Relaxed structures from a DFT study of N on O's site in Ga2O3 (C2/m)

They can include metastable forms and reference structures, such as a clean host or a free molecule. Learned potentials proposed many of the starting structures, and made any amorphous part.

A periodic cell (Ga68NO101, charge -1), relaxed in DD-r2SCAN (26.5% exact exchange):
170
Lattice="-3.3153 -4.5262 -11.2031 -1.3831 -12.0698 5.6015 -10.7797 6.0349 -5.6015" pbc="T T T"
Ga -13.407 1.505 -15.149
O -12.946 -4.525 -13.392
O -12.956 -1.511 -13.39
O -12.967 1.498 -13.388
Ga -10.089 -3.013 -12.847
Ga -10.092 0.006 -12.847
O -9.109 -4.523 -12.561
O -9.107 -1.503 -12.56
Ga -13.288 -6.034 -12.236
Ga -13.29 -3.019 -12.238
Ga -13.298 -0.002 -12.234
O -11.417 -6.029 -11.558
O -11.418 -3.014 -11.559
O -11.418 -0.009 -11.56
O -5.344 -4.531 -11.549
O -13.455 -7.539 -10.842
O -7.38 -6.04 -10.841
O -13.458 -4.524 -10.847
O -7.375 -3.014 -10.839
O -13.463 -1.512 -10.841
Ga -11.588 -10.555 -10.157
Ga -5.507 -6.04 -10.168
Ga -5.508 -3.023 -10.162
Ga -11.583 -1.502 -10.164
Ga -11.581 1.528 -10.17
Ga -11.584 -7.534 -10.145
Ga -11.582 -4.527 -10.148
O -9.682 -7.545 -9.845
O -3.612 -6.039 -9.834
O -9.681 -4.521 -9.845
O -9.684 -1.507 -9.837
O -9.679 1.506 -9.838
Ga -8.701 -9.052 -9.554
Ga -8.699 0 -9.552
Ga -8.708 -6.034 -9.548
Ga -8.7 -3.015 -9.548
O -11.935 -12.063 -9.006
O -11.921 -9.05 -9.008
O -5.84 -7.555 -9.02
O -11.897 -6.03 -9.005
O -5.853 -4.535 -9.012
O -11.917 -3.009 -9.014
O -5.83 -1.508 -9.01
O -11.917 0.009 -9.015
O -11.907 3.039 -9.031
O -8.246 -12.071 -7.793
O -8.232 -9.057 -7.796
O -8.226 -6.034 -7.795
O -8.23 -3.012 -7.792
O -8.242 0.003 -7.791
Ga -5.391 -10.572 -7.26
Ga -5.398 -7.555 -7.255
Ga -5.404 -4.537 -7.251
Ga -11.464 0.006 -7.253
Ga -11.47 3.028 -7.27
Ga -11.466 -9.043 -7.243
Ga -11.51 -6.031 -7.197
Ga -11.463 -3.017 -7.248
Ga -5.364 -1.504 -7.244
O -4.404 -12.079 -6.976
O -10.479 -10.561 -6.969
O -4.407 -9.061 -6.973
O -10.462 -7.546 -6.987
O -4.418 -6.046 -6.964
O -10.462 -4.517 -6.989
O -4.421 -3.036 -6.966
O -10.474 -1.501 -6.973
O -10.481 1.518 -6.969
O -10.481 4.527 -6.941
Ga -8.591 -13.578 -6.639
Ga -8.588 -10.561 -6.642
Ga -8.592 -7.543 -6.646
Ga -8.593 -4.526 -6.645
Ga -2.52 -3.018 -6.628
Ga -8.58 -1.506 -6.641
Ga -8.584 1.51 -6.637
O -6.716 -13.583 -5.97
O -6.716 -10.568 -5.965
O -12.801 -9.101 -5.974
O -6.723 -7.548 -5.963
O -6.726 -4.529 -5.956
O -6.707 -1.5 -5.96
O -6.707 1.507 -5.956
N -12.831 -6.035 -5.92
O -8.753 -12.074 -5.242
O -8.753 -9.065 -5.242
O -8.758 -6.036 -5.247
O -2.687 -4.55 -5.238
O -8.752 -3.005 -5.244
O -2.725 -1.586 -5.241
O -8.752 0.007 -5.244
O -8.755 3.016 -5.236
Ga -6.882 -12.073 -4.566
Ga -6.891 -9.054 -4.563
Ga -12.965 -7.484 -4.608
Ga -6.896 -6.033 -4.565
Ga -6.892 -3.015 -4.561
Ga -6.877 0.004 -4.563
Ga -6.889 3.023 -4.556
O -5 -15.1 -4.251
O -4.99 -12.071 -4.26
O -5 -9.043 -4.261
O -11.05 -7.551 -4.2
O -5.003 -6.034 -4.238
O -11.049 -4.517 -4.203
O -5.012 -3.026 -4.221
O -11.059 -1.505 -4.24
O -4.992 0.002 -4.222
O -11.066 1.507 -4.241
Ga -4.019 -13.588 -3.968
Ga -4.019 -10.554 -3.968
Ga -4.015 -7.541 -3.952
Ga -4.013 -4.527 -3.953
Ga -10.079 0.001 -3.952
Ga -10.088 3.017 -3.951
Ga -10.078 -9.055 -3.943
Ga -10.084 -6.034 -3.948
Ga -10.076 -3.013 -3.944
Ga -4.012 -1.517 -3.95
O -7.214 -10.566 -3.407
O -7.238 -7.541 -3.414
O -7.244 -4.525 -3.409
O -7.232 -1.502 -3.409
O -7.231 1.512 -3.406
O -3.584 -13.613 -2.215
O -3.583 -10.526 -2.217
O -9.618 -9.055 -2.179
O -3.57 -7.534 -2.193
O -9.62 -6.033 -2.18
O -3.56 -4.525 -2.191
O -9.617 -3.01 -2.182
O -3.575 -1.514 -2.182
O -3.572 1.512 -2.181
Ga -6.788 -7.535 -1.651
Ga -6.749 -10.567 -1.641
Ga -6.786 -4.521 -1.648
Ga -6.778 -1.505 -1.647
O -5.756 -12.07 -1.36
O -5.803 -9.035 -1.368
O -5.8 -6.028 -1.365
O -5.798 -3.017 -1.362
O -11.863 -4.526 -1.346
Ga -3.823 -12.07 -1.056
Ga -3.901 -9.051 -1.03
Ga -9.974 -7.54 -1.036
Ga -3.898 -6.035 -1.038
Ga -9.971 -4.522 -1.035
Ga -3.899 -3.019 -1.036
Ga -3.895 -0.002 -1.04
O -2.019 -9.002 -0.378
O -2.016 -6.024 -0.366
O -2.018 -3.017 -0.368
O -8.106 -7.537 -0.35
O -8.104 -4.523 -0.35
O -4.107 -10.482 0.359
O -4.066 -7.52 0.357
O -10.143 -6.033 0.369
O -4.061 -4.525 0.356
Ga -2.184 -10.621 0.992
Ga -2.18 -7.564 1.025
Ga -2.181 -4.535 1.026
O -6.391 -9.04 1.383
O -6.376 -6.032 1.368
Ga -5.388 -7.541 1.647
Ga -5.392 -10.551 1.652
O -2.511 -9.073 2.167
O -2.52 -6.045 2.179
O -2.588 -12.069 2.25
Ga -2.076 -9.065 3.929
Ga -2.074 -12.069 3.971

A periodic cell (Ga68NO101, charge +1), relaxed in r2SCAN:
170
Lattice="-3.3555 -4.5596 -11.2827 -1.3864 -12.1589 5.6413 -10.8701 6.0794 -5.6413" pbc="T T T"
Ga -13.531 1.514 -15.269
O -13.043 -4.571 -13.48
O -13.048 -1.524 -13.493
O -13.066 1.513 -13.497
Ga -10.188 -3.043 -12.952
Ga -10.182 -0.012 -12.953
O -9.193 -4.561 -12.661
O -9.186 -1.529 -12.667
Ga -13.398 -6.085 -12.315
Ga -13.389 -3.046 -12.328
Ga -13.403 -0.007 -12.333
O -11.514 -6.092 -11.61
O -5.391 -4.566 -11.648
O -11.514 -3.046 -11.636
O -11.519 0.002 -11.647
O -13.565 -7.608 -10.899
O -7.448 -6.085 -10.923
O -13.554 -4.581 -10.904
O -7.446 -3.047 -10.93
O -13.563 -1.523 -10.927
Ga -11.678 -10.631 -10.219
Ga -11.687 -7.601 -10.213
Ga -5.557 -6.085 -10.237
Ga -11.676 -4.569 -10.208
Ga -5.562 -3.044 -10.236
Ga -11.682 -1.525 -10.238
Ga -11.693 1.513 -10.245
O -3.644 -6.086 -9.928
O -9.769 -4.563 -9.903
O -9.775 -1.528 -9.912
O -9.767 1.514 -9.941
O -9.786 -7.606 -9.84
Ga -8.777 -9.126 -9.62
Ga -8.78 -6.083 -9.619
Ga -8.778 -3.044 -9.622
Ga -8.779 -0.017 -9.631
O -12.046 -12.154 -9.085
O -5.909 -7.604 -9.075
O -5.918 -4.57 -9.081
O -12.036 -3.042 -9.071
O -5.917 -1.524 -9.081
O -12.031 0.006 -9.081
O -11.92 3.081 -9.101
O -11.986 -9.101 -9.017
O -11.984 -6.104 -9.009
O -8.307 -12.169 -7.854
O -8.322 0.009 -7.855
O -8.369 -9.107 -7.831
O -8.372 -6.097 -7.829
O -8.311 -3.034 -7.847
Ga -5.44 -13.678 -7.298
Ga -5.418 -10.649 -7.304
Ga -5.414 -7.609 -7.308
Ga -5.443 -4.567 -7.31
Ga -11.571 -3.031 -7.297
Ga -5.465 -1.52 -7.306
Ga -11.575 0.002 -7.304
Ga -11.561 3.048 -7.296
Ga -11.572 -9.138 -7.232
Ga -11.575 -6.065 -7.226
O -4.432 -12.17 -7.012
O -10.57 -10.659 -7.004
O -4.426 -9.129 -7.014
O -4.44 -6.081 -7.02
O -10.574 -4.544 -6.992
O -4.469 -3.039 -7.021
O -10.578 -1.513 -7.015
O -10.582 1.522 -7.023
O -10.561 4.565 -7.047
Ga -8.662 -13.688 -6.693
Ga -8.646 -10.66 -6.695
Ga -8.654 -4.546 -6.69
Ga -2.578 -3.056 -6.711
Ga -8.672 -1.513 -6.688
Ga -8.681 1.524 -6.7
Ga -8.611 -7.603 -6.647
N -10.644 -7.601 -6.442
O -6.776 -13.687 -5.999
O -6.754 -10.655 -6.008
O -12.972 -9.134 -5.998
O -6.749 -7.604 -6.001
O -12.974 -6.064 -5.992
O -6.767 -4.552 -6.001
O -6.791 -1.511 -5.994
O -6.802 1.544 -6.02
O -8.826 -12.167 -5.287
O -8.749 -9.173 -5.27
O -8.753 -6.032 -5.263
O -2.713 -4.558 -5.276
O -8.834 -3.035 -5.276
O -2.773 -1.518 -5.281
O -8.843 0.006 -5.285
O -8.841 3.048 -5.307
O -10.977 -7.601 -4.921
Ga -13.204 -7.599 -4.661
Ga -6.94 -12.164 -4.596
Ga -6.895 -9.131 -4.585
Ga -6.901 -6.069 -4.577
Ga -6.958 -3.039 -4.587
Ga -6.971 0.004 -4.591
Ga -6.951 3.044 -4.604
O -5.04 -15.205 -4.268
O -5.032 -12.162 -4.264
O -5.006 -9.119 -4.267
O -5.013 -6.084 -4.26
O -11.156 -4.555 -4.286
O -5.056 -3.047 -4.256
O -11.166 -1.515 -4.259
O -5.067 0.016 -4.266
O -11.159 1.519 -4.265
Ga -4.052 -13.685 -3.973
Ga -4.032 -10.648 -3.976
Ga -10.094 -9.188 -4.036
Ga -4.014 -7.6 -3.972
Ga -10.095 -6.011 -4.026
Ga -4.043 -4.554 -3.973
Ga -10.17 -3.024 -3.971
Ga -4.103 -1.512 -3.967
Ga -10.168 0.002 -3.969
Ga -10.165 3.037 -3.98
O -7.286 -10.642 -3.435
O -7.278 -7.601 -3.438
O -7.291 -4.558 -3.418
O -7.305 -1.519 -3.425
O -7.315 1.529 -3.442
O -9.765 -9.081 -2.262
O -9.758 -6.11 -2.25
O -3.597 -13.679 -2.197
O -3.581 -10.635 -2.201
O -3.56 -7.596 -2.199
O -3.558 -4.548 -2.205
O -9.696 -3.051 -2.197
O -3.571 -1.519 -2.213
O -3.561 1.51 -2.213
Ga -6.834 -10.631 -1.661
Ga -6.818 -7.594 -1.663
Ga -6.836 -1.52 -1.651
Ga -6.821 -4.556 -1.646
O -5.861 -12.158 -1.37
O -5.833 -9.117 -1.372
O -5.825 -6.075 -1.372
O -11.96 -4.559 -1.373
O -5.838 -3.035 -1.343
Ga -3.968 -12.145 -1.063
Ga -3.926 -9.114 -1.042
Ga -10.053 -7.596 -1.036
Ga -3.917 -6.075 -1.046
Ga -10.058 -4.56 -1.04
Ga -3.923 -3.036 -1.044
Ga -3.928 -0.001 -1.048
O -2.039 -9.123 -0.353
O -8.173 -7.593 -0.376
O -2.035 -6.076 -0.354
O -2.032 -3.036 -0.363
O -8.17 -4.573 -0.347
O -4.106 -10.637 0.373
O -4.088 -7.599 0.361
O -10.213 -6.067 0.356
O -4.088 -4.556 0.362
Ga -2.214 -10.632 1.045
Ga -2.198 -4.563 1.05
Ga -2.206 -7.599 1.053
O -6.434 -9.113 1.372
O -6.416 -6.083 1.373
Ga -5.449 -10.632 1.664
Ga -5.426 -7.604 1.659
O -2.438 -12.199 2.185
O -2.546 -9.126 2.21
O -2.556 -6.079 2.212
Ga -2.079 -12.158 3.988

A periodic cell (Ga68NO101, net moment 1 μB), relaxed in r2SCAN:
170
Lattice="-3.3555 -4.5596 -11.2827 -1.3864 -12.1589 5.6413 -10.8701 6.0794 -5.6413" pbc="T T T"
Ga -13.524 1.517 -15.263
O -13.055 -4.563 -13.489
O -13.06 -1.523 -13.489
O -13.062 1.515 -13.489
Ga -10.187 -3.046 -12.947
Ga -10.187 -0.015 -12.949
O -9.193 -4.563 -12.656
O -9.191 -1.53 -12.659
Ga -13.41 -6.081 -12.329
Ga -13.411 -3.043 -12.331
Ga -13.413 -0.003 -12.33
O -11.52 -6.085 -11.636
O -5.392 -4.563 -11.641
O -11.522 -3.043 -11.642
O -11.523 -0.006 -11.643
O -13.579 -7.601 -10.925
O -7.45 -6.082 -10.921
O -13.578 -4.559 -10.928
O -7.448 -3.043 -10.922
O -13.578 -1.521 -10.927
Ga -11.689 -10.642 -10.237
Ga -11.7 -7.599 -10.228
Ga -5.557 -6.08 -10.235
Ga -11.689 -4.556 -10.236
Ga -5.556 -3.04 -10.235
Ga -11.689 -1.518 -10.239
Ga -11.69 1.52 -10.24
O -3.645 -6.082 -9.917
O -9.777 -4.561 -9.904
O -9.778 -1.521 -9.908
O -9.777 1.519 -9.912
O -9.792 -7.6 -9.827
Ga -8.776 -9.125 -9.609
Ga -8.776 -6.074 -9.61
Ga -8.784 -3.039 -9.617
Ga -8.784 -0.001 -9.622
O -12.046 -12.164 -9.081
O -12.059 -9.131 -9.081
O -5.906 -7.6 -9.08
O -12.058 -6.068 -9.08
O -5.904 -4.56 -9.079
O -12.044 -3.034 -9.08
O -5.908 -1.521 -9.077
O -12.042 0.004 -9.08
O -12.027 3.046 -9.081
O -8.31 -12.165 -7.845
O -8.273 -9.138 -7.847
O -8.274 -6.061 -7.847
O -8.311 -3.033 -7.845
O -8.315 0.004 -7.848
Ga -5.443 -13.679 -7.304
Ga -5.445 -10.642 -7.305
Ga -11.583 -9.144 -7.304
Ga -5.439 -7.602 -7.307
Ga -11.583 -6.055 -7.303
Ga -5.446 -4.56 -7.304
Ga -11.574 -3.024 -7.307
Ga -5.444 -1.52 -7.303
Ga -11.574 0.007 -7.306
Ga -11.572 3.042 -7.305
O -4.449 -12.161 -7.019
O -10.578 -10.662 -7.023
O -4.45 -9.122 -7.019
N -10.557 -7.599 -6.995
O -4.452 -6.08 -7.018
O -10.578 -4.536 -7.022
O -4.453 -3.04 -7.014
O -10.578 -1.508 -7.018
O -10.579 1.524 -7.018
O -10.574 4.561 -7.038
Ga -8.667 -13.682 -6.686
Ga -8.666 -10.645 -6.685
Ga -8.629 -7.6 -6.69
Ga -8.666 -4.554 -6.685
Ga -2.546 -3.044 -6.689
Ga -8.668 -1.516 -6.687
Ga -8.669 1.522 -6.692
O -6.777 -13.684 -5.998
O -6.771 -10.651 -5.994
O -12.924 -9.137 -5.998
O -6.771 -7.6 -5.996
O -12.924 -6.062 -5.997
O -6.771 -4.549 -5.992
O -6.778 -1.515 -5.997
O -6.781 1.524 -6.001
O -8.832 -12.166 -5.281
O -8.812 -9.144 -5.272
O -8.812 -6.055 -5.271
O -2.712 -4.564 -5.282
O -8.832 -3.033 -5.281
O -2.71 -1.519 -5.281
O -8.834 0.002 -5.284
O -8.836 3.039 -5.289
Ga -6.942 -12.161 -4.593
Ga -6.939 -9.126 -4.586
Ga -13.081 -7.599 -4.604
Ga -6.94 -6.072 -4.585
Ga -6.944 -3.037 -4.594
Ga -6.947 0 -4.594
Ga -6.947 3.038 -4.597
O -11.137 -7.6 -4.372
O -5.032 -15.201 -4.266
O -5.031 -12.161 -4.264
O -5.032 -9.12 -4.265
O -5.033 -6.08 -4.263
O -11.163 -4.559 -4.27
O -5.035 -3.036 -4.257
O -11.163 -1.521 -4.268
O -5.037 0.003 -4.263
O -11.161 1.518 -4.268
Ga -4.041 -13.681 -3.975
Ga -4.039 -10.641 -3.978
Ga -10.162 -9.125 -3.99
Ga -4.04 -7.6 -3.977
Ga -10.163 -6.074 -3.989
Ga -4.044 -4.558 -3.976
Ga -10.17 -3.04 -3.979
Ga -4.043 -1.516 -3.975
Ga -10.169 -0.002 -3.979
Ga -10.169 3.037 -3.98
O -7.291 -10.645 -3.43
O -7.294 -7.599 -3.435
O -7.289 -4.552 -3.426
O -7.295 -1.52 -3.432
O -7.301 1.519 -3.437
O -3.577 -13.68 -2.201
O -3.578 -10.636 -2.204
O -9.712 -9.113 -2.215
O -3.575 -7.597 -2.204
O -9.71 -6.083 -2.214
O -3.577 -4.557 -2.203
O -9.702 -3.042 -2.205
O -3.575 -1.52 -2.202
O -3.571 1.517 -2.204
Ga -6.827 -10.639 -1.658
Ga -6.828 -7.598 -1.662
Ga -6.827 -4.558 -1.655
Ga -6.831 -1.522 -1.659
O -5.838 -12.16 -1.369
O -5.837 -9.118 -1.372
O -5.836 -6.079 -1.371
O -11.965 -4.56 -1.376
O -5.841 -3.038 -1.341
Ga -3.931 -12.156 -1.047
Ga -3.927 -9.117 -1.045
Ga -10.055 -7.599 -1.048
Ga -3.927 -6.079 -1.045
Ga -10.056 -4.561 -1.05
Ga -3.926 -3.039 -1.043
Ga -3.927 0 -1.044
O -2.039 -9.113 -0.359
O -8.166 -7.598 -0.361
O -2.039 -6.075 -0.359
O -8.166 -4.559 -0.355
O -2.036 -3.039 -0.359
O -4.098 -10.633 0.362
O -4.094 -7.596 0.36
O -10.223 -6.083 0.351
O -4.095 -4.556 0.361
Ga -2.206 -10.638 1.045
Ga -2.204 -7.6 1.047
Ga -2.202 -4.561 1.047
O -6.425 -9.117 1.378
O -6.422 -6.078 1.379
Ga -5.431 -10.636 1.666
Ga -5.428 -7.599 1.667
O -2.543 -12.164 2.202
O -2.555 -9.121 2.205
O -2.551 -6.082 2.203
Ga -2.089 -12.157 3.978

A periodic cell (Ga68NO101, charge -1), relaxed in r2SCAN:
170
Lattice="-3.3555 -4.5596 -11.2827 -1.3864 -12.1589 5.6413 -10.8701 6.0794 -5.6413" pbc="T T T"
Ga -13.53 1.516 -15.255
O -13.055 -4.559 -13.486
O -13.063 -1.522 -13.484
O -13.075 1.509 -13.483
Ga -10.184 -3.035 -12.941
Ga -10.186 0.006 -12.941
O -9.196 -4.557 -12.653
O -9.194 -1.514 -12.651
Ga -13.407 -6.079 -12.324
Ga -13.409 -3.042 -12.325
Ga -13.417 -0.002 -12.322
O -11.519 -6.073 -11.637
O -5.399 -4.564 -11.629
O -11.521 -3.037 -11.639
O -11.521 -0.008 -11.639
O -13.574 -7.595 -10.921
O -7.452 -6.085 -10.921
O -13.577 -4.557 -10.926
O -7.446 -3.036 -10.919
O -13.581 -1.522 -10.921
Ga -11.69 -10.632 -10.228
Ga -11.687 -7.589 -10.215
Ga -5.563 -6.085 -10.239
Ga -11.684 -4.561 -10.219
Ga -5.563 -3.045 -10.233
Ga -11.685 -1.513 -10.235
Ga -11.683 1.539 -10.242
O -9.769 -7.601 -9.913
O -3.653 -6.084 -9.902
O -9.768 -4.554 -9.913
O -9.771 -1.518 -9.905
O -9.766 1.518 -9.906
Ga -8.78 -9.119 -9.619
Ga -8.787 -6.078 -9.613
Ga -8.779 -3.037 -9.614
Ga -8.778 0 -9.618
O -12.048 -12.152 -9.07
O -12.034 -9.117 -9.072
O -5.906 -7.611 -9.085
O -12.009 -6.074 -9.069
O -5.919 -4.568 -9.077
O -12.03 -3.031 -9.078
O -5.896 -1.519 -9.075
O -12.03 0.01 -9.08
O -12.019 3.062 -9.096
O -8.297 -9.124 -7.851
O -8.291 -6.079 -7.85
O -8.31 -12.16 -7.849
O -8.295 -3.034 -7.847
O -8.306 0.004 -7.846
Ga -5.442 -10.65 -7.314
Ga -11.564 -9.11 -7.296
Ga -5.449 -7.611 -7.309
Ga -5.456 -4.57 -7.305
Ga -11.56 -3.039 -7.301
Ga -5.415 -1.515 -7.298
Ga -11.562 0.006 -7.307
Ga -11.568 3.05 -7.324
Ga -11.611 -6.076 -7.248
O -4.447 -12.168 -7.028
O -10.569 -10.639 -7.021
O -4.45 -9.128 -7.025
O -10.553 -7.601 -7.039
O -4.461 -6.09 -7.016
O -10.553 -4.551 -7.041
O -4.464 -3.058 -7.018
O -10.564 -1.512 -7.024
O -10.572 1.529 -7.02
O -10.572 4.561 -6.992
Ga -8.666 -13.678 -6.687
Ga -8.663 -10.64 -6.691
Ga -8.668 -7.599 -6.694
Ga -8.669 -4.559 -6.693
Ga -2.549 -3.041 -6.677
Ga -8.656 -1.517 -6.689
Ga -8.659 1.521 -6.685
O -6.775 -13.683 -6.01
O -6.775 -10.646 -6.005
O -12.907 -9.165 -6.014
O -6.783 -7.604 -6.003
N -12.938 -6.079 -5.959
O -6.785 -4.562 -5.996
O -6.766 -1.512 -6
O -6.766 1.519 -5.996
O -8.828 -12.163 -5.282
O -8.828 -9.131 -5.282
O -8.832 -6.08 -5.287
O -2.715 -4.582 -5.277
O -8.826 -3.027 -5.283
O -2.753 -1.594 -5.281
O -8.827 0.007 -5.284
O -8.83 3.039 -5.275
Ga -6.94 -12.163 -4.598
Ga -6.95 -9.121 -4.594
Ga -13.069 -7.54 -4.64
Ga -6.955 -6.077 -4.597
Ga -6.95 -3.038 -4.593
Ga -6.936 0.004 -4.594
Ga -6.947 3.045 -4.588
O -5.044 -15.211 -4.279
O -5.033 -12.16 -4.287
O -5.044 -9.11 -4.289
O -5.047 -6.078 -4.266
O -11.15 -1.517 -4.268
O -11.157 1.518 -4.269
O -11.14 -7.606 -4.228
O -11.139 -4.551 -4.232
O -5.056 -3.049 -4.249
O -5.036 0.002 -4.25
Ga -4.054 -13.688 -3.992
Ga -4.054 -10.632 -3.992
Ga -10.16 -9.122 -3.968
Ga -4.051 -7.596 -3.978
Ga -10.165 -6.079 -3.973
Ga -4.049 -4.56 -3.979
Ga -10.158 -3.036 -3.97
Ga -4.048 -1.528 -3.976
Ga -10.162 0 -3.978
Ga -10.17 3.039 -3.976
O -7.283 -10.644 -3.433
O -7.308 -7.597 -3.44
O -7.314 -4.559 -3.434
O -7.302 -1.514 -3.434
O -7.3 1.523 -3.431
O -3.604 -13.713 -2.229
O -3.602 -10.605 -2.231
O -9.686 -9.122 -2.194
O -3.591 -7.59 -2.208
O -9.688 -6.077 -2.194
O -3.58 -4.559 -2.206
O -9.685 -3.032 -2.196
O -3.596 -1.525 -2.198
O -3.594 1.523 -2.197
Ga -6.804 -10.645 -1.656
Ga -6.843 -7.591 -1.665
Ga -6.841 -4.555 -1.662
Ga -6.833 -1.516 -1.661
O -5.803 -12.159 -1.372
O -5.85 -9.102 -1.38
O -5.847 -6.073 -1.377
O -11.956 -4.559 -1.358
O -5.845 -3.039 -1.374
Ga -3.855 -12.159 -1.06
Ga -3.933 -9.118 -1.039
Ga -10.052 -7.596 -1.044
Ga -3.93 -6.079 -1.047
Ga -10.05 -4.556 -1.043
Ga -3.931 -3.041 -1.045
Ga -3.927 -0.002 -1.049
O -2.034 -9.071 -0.378
O -2.031 -6.07 -0.366
O -2.034 -3.04 -0.368
O -8.169 -7.593 -0.35
O -8.167 -4.556 -0.35
O -4.139 -10.563 0.359
O -4.097 -7.577 0.357
O -10.222 -6.077 0.369
O -4.092 -4.559 0.355
Ga -2.198 -10.698 1
Ga -2.195 -7.619 1.034
Ga -2.196 -4.569 1.034
O -6.438 -9.106 1.394
O -6.422 -6.076 1.379
Ga -5.432 -10.629 1.665
Ga -5.427 -7.596 1.661
O -2.536 -9.141 2.182
O -2.546 -6.09 2.194
O -2.614 -12.158 2.264
Ga -2.086 -12.158 3.995
Ga -2.087 -9.131 3.955
